Relaxed structures: amorphous B53Si47 oxynitride with 50% N

A learned potential made each cell by melting and quenching, and DFT then relaxed it at 0 K.

A cell of the glass, with its volume free (B22N28O29Si19), relaxed in r2SCAN+rVV10:
98
Lattice="10.1672 0 0 0 10.1672 0 0 0 10.1672" pbc="T T T"
O 9.732 7.744 0.236
N 4.602 8.552 0.425
B 6.748 1.558 0.555
B 2.138 6.536 0.642
B 3.49 4.565 0.652
N 2.087 7.985 0.659
N 7.016 8.797 0.671
Si 2.206 2.013 0.849
O 7.51 6.321 0.805
Si 0.629 8.823 0.812
N 0.497 2.355 0.91
O 5.797 4.08 1.199
N 3.282 5.906 1.242
B 3.396 8.304 1.165
B 5.69 9.055 1.22
B 7.633 7.603 1.295
N 3.101 3.382 1.388
O 2.443 0.811 2.028
N 6.484 1.851 2
B 0.145 2.964 2.192
O 0.129 9.359 2.248
B 6.151 3.242 2.262
O 8.172 7.787 2.514
N 5.39 9.73 2.502
Si 4.018 6.493 2.723
N 3.49 8.128 2.65
B 5.917 0.878 2.903
O 9.201 2.5 2.851
N 1.002 3.867 2.953
Si 2.7 3.767 3.053
B 4.272 9.169 3.203
Si 9.217 8.744 3.265
N 5.653 6.587 3.377
Si 2.523 0.901 3.647
N 3.651 5.053 3.637
N 6.134 3.682 3.689
O 3.008 2.399 3.967
O 8.518 9.914 4.126
B 8.902 2.864 4.167
Si 5.255 5.049 4.158
O 10.026 7.689 4.183
N 5.68 1.181 4.315
B 0.574 4.211 4.29
N 3.693 9.904 4.439
O 1.371 0.228 4.628
N 9.417 4.061 4.733
B 6.391 6.713 4.689
N 8.074 1.983 4.978
Si 6.48 2.559 4.981
B 4.873 0.354 5.089
B 8.031 0.538 5.127
O 7.541 7.314 5.082
O 1.628 4.459 5.165
Si 9.147 7.305 5.493
O 5.757 5.766 5.552
Si 2.33 9.515 5.683
O 2.397 7.939 6.017
O 9.763 6.019 6.147
B 9.261 4.649 6.177
O 9.445 8.61 6.413
O 5.03 10.149 6.366
N 7.522 10.106 6.426
O 5.986 2.965 6.506
O 7.885 4.695 6.58
Si 1.679 4.085 6.76
O 2.264 0.097 7.12
O 2.439 2.663 7.064
N 0.03 3.87 7.129
B 8.538 9.319 7.118
B 6.223 9.957 7.06
Si 2.399 7.033 7.407
Si 7.142 3.645 7.522
N 2.65 5.314 7.461
B 9.644 2.745 7.763
O 8.278 2.536 7.878
Si 1.92 1.449 8.012
O 0.995 7.379 8.153
N 3.858 7.074 8.347
N 0.272 1.723 8.424
N 6.019 9.462 8.392
B 3.709 5.555 8.455
O 8.612 9.187 8.477
O 8.928 5.919 8.827
O 6.378 6.964 8.786
Si 5.156 8.035 8.98
N 6.699 4.35 9.054
Si 0.098 6.663 9.3
Si 7.405 5.887 9.399
Si 7.412 9.697 9.444
N 2.913 1.479 9.493
N 4.207 4.591 9.52
B 4.304 1.526 9.629
N 5.555 1.594 9.929
B 5.555 4.216 9.949
Si 9.771 1.295 9.981
N 8.023 1.045 10.141
O 0.559 10.124 10.067
O 1.185 5.759 10.163

A cell of the glass, with its volume free (B21N29O28Si20), relaxed in r2SCAN+rVV10:
98
Lattice="10.6381 0 0 0 10.6381 0 0 0 10.6381" pbc="T T T"
O 6.516 9.782 0.047
O 4.119 0.218 0.103
B 8.178 2.839 0.188
N 6.854 3.535 0.156
Si 2.637 0.67 0.522
B 4.636 6.722 0.537
Si 6.833 8.262 0.524
N 10.414 8.485 0.605
B 4.047 4.517 0.846
B 5.928 2.891 1.042
O 9.059 10.532 1.144
O 6.018 1.517 1.185
N 3.674 5.869 1.252
B 2.431 6.658 1.279
N 5.444 7.627 1.313
N 8.801 2.401 1.36
O 7.977 8.231 1.642
B 9.353 1.099 1.691
N 4.864 3.658 1.684
O 9.685 6.303 1.9
Si 9.538 7.913 1.987
O 2.421 0.704 2.114
B 9.872 2.863 2.169
O 10.346 4.116 2.253
O 1.883 7.099 2.484
B 4.819 8.027 2.483
N 10.334 1.577 2.689
B 9.903 5.301 2.77
B 4.796 3.637 3.088
B 2.648 0.859 3.445
N 4.048 8.413 3.424
O 9.784 8.358 3.536
O 3.971 4.491 3.748
O 3.975 0.821 3.911
N 5.548 2.683 3.912
Si 2.561 7.782 3.878
O 9.742 5.441 4.132
O 1.428 4.338 4.205
Si 0.018 1.378 4.338
N 1.696 0.937 4.518
B 4.697 1.725 4.569
N 1.553 9.038 4.564
Si 2.83 4.854 4.793
Si 10.467 9.099 4.808
O 9.932 10.636 4.845
Si 0.031 4.429 5.046
N 10.07 2.84 5.118
N 2.751 6.519 5.099
B 1.981 10.296 5.233
Si 6.167 3.11 5.423
O 6.177 4.696 5.721
O 7.496 2.354 5.865
N 4.791 2.144 6.117
N 2.884 4.055 6.336
O 10.197 8.578 6.348
B 3.145 6.982 6.417
O 4 8.067 6.432
Si 8.995 2.767 6.486
O 2.527 10.292 6.479
N 0.24 5.168 6.644
B 3.577 2.919 6.784
N 8.551 4.536 7.023
Si 6.891 4.954 7.179
B 9.565 5.513 7.329
Si 3.649 9.393 7.265
Si 1.763 4.938 7.409
O 4.916 10.381 7.352
N 9.651 1.656 7.476
N 2.654 6.402 7.667
Si 4.865 1.299 7.765
O 6.251 6.299 7.791
Si 10.076 8.295 7.946
N 3.476 2.28 8.077
O 6.227 3.734 8.056
N 9.294 6.738 8.123
B 9.439 1.528 8.817
O 1.638 4.083 8.791
N 3.18 8.908 8.805
B 8.353 7.513 9.028
N 0.776 8.52 8.982
N 8.832 8.896 9.043
N 5.913 1.394 9.104
B 6.01 6.73 9.092
Si 6.856 2.818 9.226
Si 3.091 7.18 9.157
B 1.908 9.367 9.308
Si 2.766 3.1 9.422
N 8.488 2.443 9.495
O 10.081 0.531 9.593
N 4.689 6.728 9.72
N 7.152 7.214 9.818
O 3.828 4.04 10.208
B 0.757 7.918 10.379
Si 9.601 9.826 10.351
O 1.745 10.226 10.36
Si 5.69 0.513 10.583
O 2.198 2.105 10.555
N 1.962 7.113 10.599

A cell of the glass, with its volume free (B23N29O29Si19), relaxed in r2SCAN+rVV10:
100
Lattice="10.598 0 0 0 10.598 0 0 0 10.598" pbc="T T T"
N 3.579 3.167 0.082
Si 6.52 1.982 0.161
O 2.479 0.899 0.371
B 2.541 2.27 0.545
Si 7.466 9.653 0.457
N 9.994 2.07 0.578
N 7.432 3.318 0.646
O 5.379 5.031 0.742
Si 6.991 4.953 0.654
N 9.206 9.763 0.866
B 10.373 8.918 1.112
B 0.269 3.09 1.199
O 1.602 2.936 1.333
Si 4.065 4.265 1.341
O 5.587 1.528 1.418
Si 8.804 2.898 1.497
O 2.968 5.464 1.564
N 9.966 4.148 1.761
N 6.588 9.178 1.803
O 7.644 5.525 2.01
N 0.492 8.836 2.443
Si 9.132 5.35 2.726
O 8.531 1.977 2.771
B 2.403 5.765 2.752
B 0.232 7.425 2.778
Si 5.192 1.912 2.933
N 4.295 3.39 2.869
N 9.451 7.051 2.908
B 7.105 8.797 2.913
N 1.22 6.474 3.15
O 4.254 0.722 3.476
N 1.889 0.159 3.555
B 1.125 9.484 3.575
B 7.835 1.454 3.782
B 3.279 10.567 4.015
B 1.331 1.369 4.11
N 6.485 1.934 4.096
N 2.82 5.293 4.067
B 8.914 7.782 4.096
N 8.958 4.671 4.243
N 7.691 8.58 4.152
Si 3.318 3.719 4.274
N 8.467 0.365 4.547
N 2.001 2.649 4.502
B 1.643 6.011 4.512
N 0.111 1.414 4.923
N 1.249 8.763 4.886
B 7.534 9.898 4.917
B 7.952 4.89 4.998
N 3.606 9.609 5.097
O 9.672 7.732 5.237
B 9.636 0.586 5.333
B 0.433 7.669 5.399
B 2.507 8.851 5.612
N 6.461 10.345 5.685
Si 6.127 1.518 5.756
O 4.052 3.71 5.752
O 6.986 5.065 5.842
N 1.189 6.424 5.804
Si 0.974 2.511 5.912
Si 4.869 10.026 6.239
N 4.583 1.135 6.351
O 9.644 0.081 6.642
O 6.797 2.653 6.738
O 0.06 3.623 6.728
O 2.704 8.203 6.82
O 1.895 1.758 7.039
B 3.887 4.269 7.017
Si 2.325 6.648 7.14
N 3.781 5.717 7.215
Si 6.983 4.189 7.266
Si 3.477 1.787 7.435
B 9.562 3.362 7.532
O 5.059 9.258 7.644
B 9.659 0.758 7.819
O 9.305 2.084 7.903
N 8.528 4.335 8.002
N 3.841 3.318 8.084
O 5.899 5.04 8.094
B 4.893 6.021 8.083
O 10.521 8.098 8.075
O 3.688 0.879 8.745
O 1.72 6.431 8.651
O 4.996 7.072 8.937
O 1.841 9.75 9.046
N 9.961 0.111 9.055
B 8.696 5.239 9.128
Si 5.282 8.653 9.141
Si 0.294 9.31 9.123
Si 0.309 6.968 9.265
B 4.354 3.034 9.44
O 9.961 5.692 9.418
O 5.642 2.554 9.509
O 6.776 8.86 9.762
Si 3.046 10.48 9.805
O 7.669 5.649 9.947
O 4.2 9.385 10.15
N 7.579 0.714 10.491
N 0.248 8.192 10.505
Si 9.319 0.649 10.559

A cell of the glass, with its volume free (B22N30O30Si21), relaxed in r2SCAN+rVV10:
103
Lattice="10.7548 0 0 0 10.7548 0 0 0 10.7548" pbc="T T T"
O 3.313 4.438 0.008
N 2.103 0.121 0.103
N 9.269 4.61 0.17
N 6.497 4.357 0.348
O 1.009 5.863 0.341
O 9.487 0.13 0.395
Si 7.798 5.401 0.641
Si 3.495 2.978 0.666
N 5.331 10.45 0.745
B 4.469 9.262 0.773
Si 0.753 7.431 0.88
Si 10.499 5.251 1.141
O 2.13 2.388 1.289
B 5.9 3.856 1.526
N 4.831 2.909 1.629
Si 1.927 0.786 1.655
B 9.862 10.721 1.694
N 10.081 6.842 1.82
O 2.01 7.689 1.911
B 6.176 10.725 1.987
N 4.346 8.56 2.058
O 0.109 4.154 2.233
N 0.421 0.326 2.27
N 7.903 5.82 2.324
B 5.908 2.375 2.638
B 8.911 6.869 2.641
B 3.113 8.045 2.572
N 6.68 9.392 2.553
O 3.126 0.449 2.717
N 6.441 1.121 2.666
N 6.515 3.768 2.846
B 5.576 8.5 2.795
N 9.131 10.107 2.79
B 8.016 9.231 2.985
B 7.215 4.921 3.299
B 0.228 4.016 3.569
O 5.616 7.484 3.734
Si 10.568 10.391 3.715
N 8.405 7.912 3.766
O 1.034 3.001 3.957
N 2.863 8.13 4.084
Si 3.672 0.679 4.254
B 1.535 8.454 4.322
O 10.289 4.876 4.391
N 0.344 8.938 4.422
O 4.541 2.047 4.472
Si 6.966 7.175 4.542
N 7.188 5.5 4.65
B 3.746 9.033 4.684
N 4.435 10.088 4.925
N 10.486 0.836 4.964
O 2.291 0.934 5.059
Si 1.066 1.969 5.197
O 3.338 4.046 5.676
Si 8.905 8.275 5.659
Si 4.552 2.973 5.793
Si 10.114 5.343 5.943
O 9.703 6.93 6.039
N 7.202 8.028 6.003
B 10.028 0.256 6.114
O 6.062 3.532 6.063
Si 7.092 4.784 6.188
N 9.367 9.772 6.484
N 1.094 2.817 6.612
N 8.772 4.421 6.638
O 0.819 5.361 6.621
Si 2.285 4.648 6.83
O 3.152 6.148 6.892
O 4.149 2.064 7.113
O 6.474 5.859 7.267
O 10.124 0.875 7.437
Si 6.394 7.495 7.452
N 4.735 7.856 7.815
B 9.372 10.392 7.8
B 8.931 3.792 7.903
B 3.767 6.698 7.941
Si 0.416 2.297 8.007
N 2.684 4.066 8.435
Si 3.897 2.875 8.481
O 2.509 9.517 8.471
O 7.32 8.127 8.641
N 10.164 3.442 8.692
O 5.252 3.713 8.775
Si 4.117 9.158 8.768
O 5.092 10.486 8.79
N 7.979 3.677 8.972
O 8.891 10.24 8.984
O 1.357 1.528 9.054
O 3.517 6.247 9.239
B 3.099 4.98 9.506
Si 6.518 3.378 9.703
B 9.23 3.83 9.746
B 2.325 1.135 9.898
N 3.694 1.819 9.903
B 7.714 7.886 9.925
O 6.391 1.767 10.021
Si 5.198 0.682 10.123
Si 2.054 9.304 10.105
B 8.933 9.963 10.326
O 7.532 6.661 10.438
N 3.725 8.804 10.407
N 0.634 8.547 10.454
O 8.284 8.843 10.739

A cell of the glass, with its volume free (B23N29O29Si19), relaxed in r2SCAN+rVV10:
100
Lattice="10.5867 0 0 0 10.5867 0 0 0 10.5867" pbc="T T T"
B 10.555 1.177 0.054
N 1.309 6.416 0.208
N 3.935 6.524 0.221
O 3.299 1.463 0.352
O 9.298 1.297 0.562
B 7.535 4.458 0.56
N 0.827 0.131 0.746
N 6.101 4.645 0.677
N 7.354 8.54 0.692
B 0.078 9.45 0.665
N 5.321 9.482 0.684
O 9.496 6.749 0.807
B 1.361 5.686 1.373
O 8.397 4.341 1.63
B 4.07 7.049 1.592
Si 8.637 7.889 1.556
B 6.321 8.932 1.608
N 9.683 9.326 1.734
B 4.27 9.587 1.713
Si 3.611 1.739 1.918
Si 9.214 0.417 1.986
N 3.593 8.362 2.126
N 4.17 3.369 2.227
Si 5.37 4.612 2.23
O 7.663 0.491 2.448
N 1.623 4.947 2.385
N 4.815 6.244 2.537
N 4.236 0.283 2.563
O 7.991 6.836 2.64
N 2.061 2.186 2.707
B 0.824 1.734 2.874
O 6.2 8.639 2.927
Si 2.663 3.83 2.988
Si 8.016 5.233 2.954
N 10.102 1.489 3.148
O 6.58 4.512 3.315
B 2.97 8.193 3.545
B 7.286 0.897 3.698
Si 5.462 7.392 3.685
N 1.617 8.15 3.743
B 4.734 0.458 3.96
O 9.011 5.093 4.168
B 9.368 2.186 4.262
N 6.132 0.421 4.379
O 8.062 1.833 4.388
Si 0.512 9.084 4.446
O 3.148 4.149 4.473
N 4.092 7.937 4.58
N 9.493 9.149 4.644
O 6.538 6.826 4.752
O 1.221 10.514 4.822
N 3.86 0.926 5.015
N 9.914 3.163 5.232
B 9.636 4.576 5.247
O 1.534 2.352 5.549
Si 2.244 0.896 5.562
B 8.607 9.04 5.695
B 6.471 0.217 5.809
O 5.341 4.789 5.792
Si 3.9 4.101 5.87
Si 6.264 6.046 6.142
B 4.582 1.483 6.177
B 0.384 2.771 6.151
O 10.065 5.472 6.24
Si 4.077 7.978 6.276
N 7.536 9.993 6.251
O 4.183 2.702 6.628
O 5.636 0.829 6.733
O 2.909 4.96 6.791
O 7.636 5.562 6.82
N 8.631 8.047 6.801
N 2.83 8.552 7.041
Si 9.036 6.429 7.093
N 5.405 7.225 7.098
O 2.386 0.627 7.152
O 0.227 2.83 7.498
Si 7.782 9.247 7.791
O 0.477 9.657 7.803
Si 2.126 9.759 7.842
Si 2.911 4.873 8.381
B 6.064 7.497 8.391
B 0.953 2.804 8.653
O 2.519 6.379 8.814
N 9.245 6.412 8.818
N 6.421 8.843 8.83
B 10.207 9.429 8.818
O 8.913 9.9 8.773
O 1.883 3.766 8.935
O 4.383 4.588 9.014
N 6.533 6.352 9.216
B 7.926 5.82 9.314
O 2.626 10.065 9.37
N 0.809 1.751 9.641
O 8.117 4.608 9.92
Si 5.245 5.515 10.049
N 0.064 8.674 10.004
Si 10.355 6.986 10.055
B 2.626 6.543 10.166
Si 2.062 0.687 10.259
B 6.354 9 10.308

A cell of the glass, with its volume free (B22N28O29Si19), relaxed in r2SCAN+rVV10:
98
Lattice="10.4779 0 0 0 10.4779 0 0 0 10.4779" pbc="T T T"
N 9.92 10.354 0.017
Si 9.18 4.052 0.053
B 5.278 7.614 0.169
O 9.373 7.207 0.4
Si 0.356 6.54 0.464
O 3.951 10.33 0.533
N 0.19 4.795 0.608
B 1.542 4.111 0.818
N 6.266 1.261 0.948
B 7.144 2.188 0.93
N 7.796 3.411 0.942
Si 7.823 7.448 0.875
B 0.134 0.038 1.219
N 4.91 4.244 1.185
O 7.359 5.957 1.43
Si 4.875 0.643 1.619
Si 6.631 4.57 1.637
O 1.343 7.006 1.635
N 5.164 7.922 1.595
O 0.438 1.356 1.684
N 7.617 8.715 1.946
O 0.592 9.51 1.964
N 2.073 3.943 2.128
B 6.282 8.807 2.084
O 3.985 1.872 2.266
Si 3.752 3.486 2.337
B 10.182 1.956 2.63
Si 1.311 8.273 2.703
N 5.366 9.914 2.895
O 8.933 1.507 2.959
Si 4.296 8.328 3.066
B 1.071 4.021 3.221
O 6.694 4.387 3.239
O 0.059 3.123 3.261
N 2.757 8.62 3.326
O 4.182 4.104 3.732
O 8.966 5.78 3.818
O 0.219 7.721 3.78
B 8.206 0.893 3.895
N 6.873 1.447 4.263
N 1.051 4.99 4.33
Si 5.76 0.136 4.442
Si 7.648 5.057 4.369
O 5.037 7.675 4.422
Si 10.373 6.331 4.466
O 8.693 10.259 4.524
O 4.356 0.609 5.12
O 8.055 3.744 5.247
Si 4.007 4.073 5.318
O 6.743 5.997 5.318
B 7.994 9.417 5.364
Si 6.901 2.634 5.468
B 1.662 4.54 5.534
N 6.577 9.644 5.602
N 2.493 3.313 5.677
Si 5.331 6.715 5.716
N 3.966 5.672 5.918
N 5.361 3.273 5.961
O 8.664 8.453 5.995
N 10.104 6.587 6.131
B 4.154 0.593 6.47
N 1.661 5.391 6.712
B 9.008 7.325 6.658
B 2.849 6.164 6.762
B 2.395 2.479 6.86
B 0.292 5.665 6.981
B 6.142 9.701 6.973
O 3.28 1.435 7.08
N 7.082 2.107 7.159
O 9.495 2.165 7.226
O 4.933 10.309 7.316
N 5.58 7.15 7.416
Si 5.697 2.955 7.578
N 3.057 7.279 7.648
B 8.317 1.697 7.743
N 9.988 4.856 7.864
N 8.385 6.853 7.883
N 1.533 2.723 8.014
O 6.96 9.25 7.968
Si 10.387 3.201 8.139
B 4.399 7.234 8.216
B 8.851 5.586 8.408
Si 6.936 7.668 8.387
O 8.247 0.851 8.811
N 5.011 3.58 8.858
Si 2.553 7.784 9.225
B 2.17 2.478 9.315
O 8.304 5.032 9.539
O 2.367 9.395 9.481
O 9.835 2.843 9.648
O 1.199 6.97 9.598
B 9.118 0.38 9.662
N 4.199 7.353 9.685
O 2.555 1.281 9.768
N 6.637 7.56 10.056
B 2.966 10.474 10.073
N 2.502 3.683 10.204
Si 4.176 3.965 10.169
